Relaxed surfaces of Cu2ZnTiS4 (I-4)

Miller indices refer to the conventional cell with roughly a = 5.4 Å, c = 10.5 Å. A slab's termination, or an adsorbate's site, needn't be the most stable one. Unless it was free, the lattice is the bulk crystal's, which may come from another functional.

A (101) slab (6 Cu, 12 S, 3 Ti and 3 Zn atoms), relaxed in r2SCAN with the first 8 atoms held:
24
Lattice="5.3231 0 0 -2.6615 5.9467 0 0 0 28.3933" pbc="T T F"
S 4.01 0.609 12.11
Zn 0 4.756 12.713
S 1.345 2.954 13.319
Ti 0 1.187 13.903
S -1.349 5.352 14.515
Cu 2.662 3.564 15.093
S 3.978 1.779 15.667
Cu 0 5.942 16.283
S -1.213 3.081 7.406
S 1.377 5.343 8.445
Zn 3.075 1.428 8.477
Ti 0.04 3.647 9.124
S 1.265 1.774 9.802
Cu 2.604 5.884 10.27
S -1.344 4.173 10.935
Cu 2.665 2.385 11.509
S 1.37 4.188 16.907
Zn -0.009 2.404 17.425
S 1.291 0.559 18.048
Ti 2.671 4.715 18.728
S 3.838 2.785 19.255
Cu 3.015 0.651 19.409
Cu 0.063 4.092 19.94
S 1.642 5.325 20.677

A (100) slab (8 Cu, 16 S, 4 Ti and 4 Zn atoms), relaxed in r2SCAN:
32
Lattice="5.3231 0 0 0 10.6358 0 0 0 25.3737" pbc="T T F"
S 4.158 1.349 7.116
S 1.169 4.008 7.182
Ti 5.311 2.715 8.463
Zn 2.945 0.675 8.789
Cu 2.297 4.674 8.895
S 1.205 1.338 10.001
S 4.036 3.957 10.021
S 1.529 6.519 10.047
Cu 0.133 8.147 10.035
S 3.732 9.397 9.965
Cu 2.63 2.63 11.256
Cu 5.279 10.513 11.287
Zn 5.315 5.299 11.38
Ti 2.679 7.956 11.414
S 3.985 1.313 12.612
S 1.386 3.938 12.703
S 1.276 9.256 12.671
S 3.999 6.631 12.761
Ti 5.305 2.638 13.96
Zn 2.67 10.617 13.994
Cu 2.705 5.195 14.087
Cu 0.032 7.948 14.117
S 1.133 1.202 15.327
Cu 2.528 2.829 15.338
S 4.252 4.079 15.409
S 1.457 6.656 15.373
S 3.949 9.275 15.353
Cu 0.364 9.992 16.479
Zn 5.039 5.993 16.585
Ti 2.673 8.033 16.911
S 1.492 9.326 18.191
S 3.826 6.667 18.258

A (101) slab (12 Cu, 24 S, 6 Ti and 6 Zn atoms), relaxed in r2SCAN with the first 18 atoms held:
48
Lattice="6.5152 0 0 -2.1661 9.7173 0 0 0 28.9805" pbc="T T F"
Cu 1.083 2.431 12.11
Cu 3.258 7.29 12.11
S 5.432 1.923 12.697
S 1.092 6.782 12.697
Zn 4.341 3.889 13.3
Zn 0 8.748 13.3
S 2.147 3.398 13.907
S 4.321 8.257 13.907
Ti 5.424 0.489 14.49
Ti 1.083 5.347 14.49
S 3.261 0.018 15.102
S -1.079 4.877 15.102
Cu 2.166 1.946 15.68
Cu 4.341 6.805 15.68
S -0.002 1.474 16.255
S 2.173 6.332 16.255
Cu 5.424 3.404 16.87
Cu 1.083 8.263 16.87
S 1.083 0.677 7.803
S 3.266 5.714 7.953
Cu 2.913 1.277 8.748
Zn 0.357 2.421 9.021
S -0.063 7.177 9.002
S 4.6 2.545 9.057
Zn 2.182 7.267 9.121
Ti 3.344 4.374 9.702
Ti -1.052 9.066 9.713
S 1.16 3.97 10.4
S 3.261 8.816 10.36
Cu 4.316 1.063 10.879
Cu -0.026 5.907 10.891
S 2.168 0.483 11.419
S 4.35 5.378 11.487
S 3.254 2.92 17.438
S -1.081 7.75 17.466
Zn -2.127 9.713 18.101
Zn 2.261 4.875 18.154
S -0.001 4.44 18.598
S 2.179 9.268 18.606
Ti 3.213 1.477 19.29
Ti -1.139 6.321 19.328
S 0.985 1.183 19.875
Cu 5.866 2.802 19.908
S 3.234 5.943 19.928
Cu 1.688 7.604 19.976
Cu -0.518 8.957 20.507
S 4.112 2.305 21.074
S -0.059 6.999 21.209

A (112) slab (8 Cu, 16 S, 4 Ti and 4 Zn atoms), relaxed in r2SCAN with the first 8 atoms held:
32
Lattice="6.5152 0 0 0 7.5279 0 0 0 26.9933" pbc="T T F"
Zn 4.341 0 12.718
Ti 1.083 1.882 12.718
Cu 4.341 3.764 12.718
Cu 1.083 5.646 12.718
S 2.147 0.003 13.499
S 5.436 1.904 13.49
S 2.173 3.761 13.462
S 5.432 5.623 13.495
S 3.33 5.764 7.391
Ti 3.281 5.75 9.467
Zn 6.494 3.842 10.102
Cu 6.504 0.015 10.207
Cu 3.251 1.977 10.253
S 4.339 0.09 10.392
S 1.077 1.904 10.383
S 4.316 3.863 10.399
S 1.124 5.7 10.397
Cu 2.182 0.044 15.787
Cu 5.44 1.891 15.806
Zn 2.209 3.733 15.794
Ti 5.434 5.654 15.781
S 3.265 5.684 16.5
S 0.027 7.521 16.541
S 3.269 1.865 16.599
S 0.008 3.79 16.555
Cu 3.84 5.542 18.647
Zn 6.11 0.559 18.72
Cu 6.037 3.294 18.673
Ti 3.135 1.887 18.929
S 4.173 7.502 19.695
S 1.006 1.972 19.759
S 4.172 3.69 19.794

A (123) slab (12 Cu, 24 S, 6 Ti and 6 Zn atoms), relaxed in r2SCAN with the first 19 atoms held:
48
Lattice="6.5152 0 0 -2.1745 11.7024 0 0 0 28.0377" pbc="T T F"
S 1.071 10.469 11.811
Zn 4.341 0.807 12.055
S 4.334 8.685 12.325
Ti -1.091 10.693 12.549
S 1.074 6.879 12.782
Cu 2.166 8.877 13.043
S 4.36 5.037 13.279
Cu -1.091 7.061 13.537
S 1.071 3.205 13.787
Zn 2.166 5.245 14.031
S 4.334 1.421 14.301
Ti 5.424 3.429 14.525
S -1.1 11.317 14.759
Cu 2.166 1.613 15.02
S 2.185 9.476 15.255
Cu 3.249 11.5 15.514
S -1.104 7.643 15.763
Zn -0.008 9.684 16.008
S 2.159 5.859 16.277
S 2.405 3.36 7.397
S 5.509 1.471 7.791
S 0.118 11.464 8.086
Zn 0.438 3.096 8.39
Ti 3.365 1.724 8.548
Cu 0.48 0.442 9.152
S 0.129 7.864 9.292
S 3.253 6.011 9.718
Cu 0.479 10.06 9.716
S -0.008 4.285 10.337
Zn 4.707 7.562 10.382
Ti 1.164 6.264 10.542
S 3.28 2.416 10.81
Cu 4.308 4.456 11.015
S 0.022 0.598 11.331
Cu 1.109 2.642 11.526
Cu -0.028 5.86 16.402
Ti 3.254 7.867 16.549
S 5.445 3.982 16.817
Cu 3.249 4.053 16.889
S 2.243 2.153 17.288
Zn 0.052 2.149 17.54
S 5.427 0.27 17.791
S -0.201 10.217 18.292
Cu 4.055 10.039 18.474
Ti 3.233 0.474 18.634
Cu 1.614 9.143 18.635
S 3.383 7.974 18.824
S 3.215 1.019 20.637
